Relaxed structures: P4/mmm TiAl(101) on Pmmn Cu3Al(001)

3 cells of TiAl(101) on 2 of Cu3Al(001), with [10-1] along [010]; the film is strained by +3.2% and −0.8% in the plane and −0.2% along its normal. The learned potential PET-MAD placed the film on the substrate, for up to three pairs of terminations. DFT then relaxed up to 6 Å on each side of the interface, with the rest of the substrate held and the rest of the film rigid, and the same atoms of each slab alone.

The interface (27 Al, 36 Cu and 15 Ti atoms), relaxed in r2SCAN+rVV10:
78
Lattice="0 5.0961 0 -8.3503 0 0 0 0 36" pbc="T T F"
Cu -6.264 1.264 6.574
Cu -2.089 1.264 6.574
Cu -6.265 3.83 6.573
Cu -2.089 3.83 6.573
Al -4.176 2.549 7.095
Al -0.001 2.549 7.095
Cu -4.175 5.094 7.175
Cu 0 5.094 7.175
Al -6.261 0 8.716
Al -2.086 0 8.716
Cu -6.263 2.547 8.731
Cu -2.087 2.547 8.731
Cu -4.175 1.281 9.422
Cu 0 1.281 9.422
Cu -4.176 3.815 9.422
Cu -0.001 3.815 9.422
Cu -6.263 1.276 10.902
Cu -2.087 1.276 10.902
Cu -6.263 3.819 10.9
Cu -2.088 3.819 10.9
Cu -4.175 0 11.631
Cu 0 0 11.631
Al -4.175 2.548 11.643
Al 0 2.548 11.643
Al -6.263 0 13.097
Al -2.088 0 13.097
Cu -6.263 2.548 13.109
Cu -2.088 2.548 13.109
Cu -4.174 1.274 13.847
Cu -0.002 1.274 13.847
Cu -4.175 3.824 13.847
Cu -0.001 3.824 13.847
Cu -6.263 1.283 15.33
Cu -2.087 1.273 15.331
Cu -6.263 3.811 15.331
Cu -2.088 3.818 15.327
Cu -4.138 0.002 16.022
Cu -0.037 0.002 16.022
Al -8.332 2.544 16.054
Al -4.193 2.544 16.053
Al -6.263 5.094 17.44
Cu -2.088 2.548 17.541
Al -2.087 5.083 17.671
Cu -6.263 2.533 17.812
Cu -8.32 3.834 18.227
Cu -4.205 3.835 18.226
Cu -8.346 1.253 18.257
Cu -4.18 1.253 18.256
Al -2.087 2.497 20.066
Ti -6.262 5.04 20.142
Al -7.637 2.51 20.245
Al -4.887 2.511 20.245
Ti -3.473 5.056 20.376
Ti -0.701 5.055 20.377
Al -7.63 0.871 22.544
Al -4.893 0.871 22.544
Ti -6.262 3.431 22.496
Ti -3.472 3.363 22.526
Ti -0.701 3.362 22.526
Al -2.087 0.854 22.573
Ti -6.262 1.815 24.839
Ti -3.478 1.815 24.839
Ti -0.695 1.815 24.839
Al -7.654 4.363 24.839
Al -4.87 4.363 24.839
Al -2.087 4.363 24.839
Ti -6.263 0.204 27.12
Ti -3.48 0.204 27.12
Ti -0.697 0.204 27.12
Al -7.653 2.755 27.144
Al -4.87 2.755 27.144
Al -2.086 2.755 27.144
Ti -6.262 3.692 29.387
Ti -3.479 3.692 29.387
Ti -0.695 3.692 29.387
Al -7.655 1.163 29.499
Al -4.872 1.163 29.499
Al -2.089 1.163 29.499

The strained slab of P4/mmm TiAl(101) alone (15 Al and 15 Ti atoms), relaxed in r2SCAN+rVV10:
30
Lattice="0 5.0961 0 -8.3503 0 0 0 0 22.4" pbc="T T F"
Al -7.652 2.491 6.538
Al -4.868 2.49 6.539
Al -2.085 2.49 6.539
Ti -6.261 5.069 6.661
Ti -3.476 5.069 6.661
Ti -0.692 5.07 6.66
Al -7.652 0.918 8.893
Al -4.868 0.918 8.893
Al -2.084 0.918 8.893
Ti -6.26 3.462 8.902
Ti -3.476 3.461 8.902
Ti -0.693 3.462 8.902
Ti -6.26 1.857 11.198
Ti -3.476 1.857 11.198
Ti -0.693 1.857 11.198
Al -7.651 4.405 11.198
Al -4.868 4.405 11.198
Al -2.084 4.405 11.198
Ti -6.261 0.246 13.479
Ti -3.478 0.246 13.479
Ti -0.694 0.246 13.479
Al -7.651 2.797 13.503
Al -4.867 2.797 13.503
Al -2.084 2.797 13.503
Ti -6.26 3.733 15.747
Ti -3.476 3.733 15.747
Ti -0.693 3.733 15.747
Al -7.653 1.205 15.858
Al -4.87 1.205 15.858
Al -2.086 1.205 15.858

The interface (27 Al, 36 Cu and 15 Ti atoms), relaxed in r2SCAN+rVV10:
78
Lattice="0 5.0961 0 -8.3503 0 0 0 0 36" pbc="T T F"
Al -6.263 5.094 6.538
Al -2.088 5.094 6.538
Cu -6.261 2.546 6.584
Cu -2.086 2.546 6.584
Cu -4.175 1.275 7.184
Cu 0 1.275 7.184
Cu -8.349 3.814 7.184
Cu -4.174 3.814 7.184
Cu -6.264 1.273 8.73
Cu -2.089 1.273 8.73
Cu -6.262 3.821 8.73
Cu -2.087 3.821 8.73
Al -4.176 2.548 9.439
Al -0.001 2.548 9.439
Cu -4.176 5.095 9.416
Cu 0 5.095 9.416
Al -6.263 0 10.924
Al -2.088 0 10.924
Cu -6.263 2.546 10.921
Cu -2.087 2.546 10.921
Cu -4.175 1.27 11.655
Cu 0 1.27 11.655
Cu -4.175 3.826 11.655
Cu 0 3.826 11.655
Cu -6.263 1.278 13.105
Cu -2.088 1.278 13.105
Cu -6.263 3.818 13.105
Cu -2.088 3.818 13.105
Cu -4.171 5.093 13.834
Cu -0.005 5.093 13.834
Al -8.349 2.553 13.862
Al -4.177 2.553 13.861
Al -2.088 0.008 15.346
Al -6.263 5.092 15.334
Cu -2.088 2.549 15.381
Cu -6.263 2.568 15.384
Cu -4.136 1.264 16.029
Cu -0.041 1.264 16.029
Cu -8.347 3.848 16.063
Cu -4.18 3.848 16.062
Cu -6.265 1.258 17.469
Cu -2.089 3.836 17.564
Cu -2.089 1.277 17.79
Cu -6.264 3.858 17.787
Al -4.231 2.542 18.149
Al -8.298 2.542 18.15
Cu -8.344 0.03 18.256
Cu -4.186 0.03 18.255
Ti -6.261 1.373 20.09
Al -2.085 3.915 20.097
Al -7.626 3.912 20.312
Al -4.896 3.912 20.312
Ti -3.476 1.346 20.412
Ti -0.695 1.346 20.414
Ti -6.261 4.876 22.527
Al -7.626 2.289 22.569
Al -4.896 2.289 22.568
Al -2.086 2.265 22.596
Ti -3.475 4.771 22.56
Ti -0.696 4.77 22.561
Al -7.653 0.679 24.866
Al -4.87 0.679 24.866
Al -2.086 0.679 24.866
Ti -6.261 3.227 24.866
Ti -3.478 3.227 24.866
Ti -0.694 3.227 24.866
Ti -6.263 1.616 27.148
Ti -3.479 1.616 27.148
Ti -0.696 1.616 27.148
Al -7.652 4.167 27.172
Al -4.869 4.167 27.172
Al -2.085 4.167 27.172
Ti -6.261 0.008 29.415
Ti -3.478 0.008 29.415
Ti -0.694 0.008 29.415
Al -7.655 2.575 29.526
Al -4.871 2.575 29.526
Al -2.088 2.575 29.526
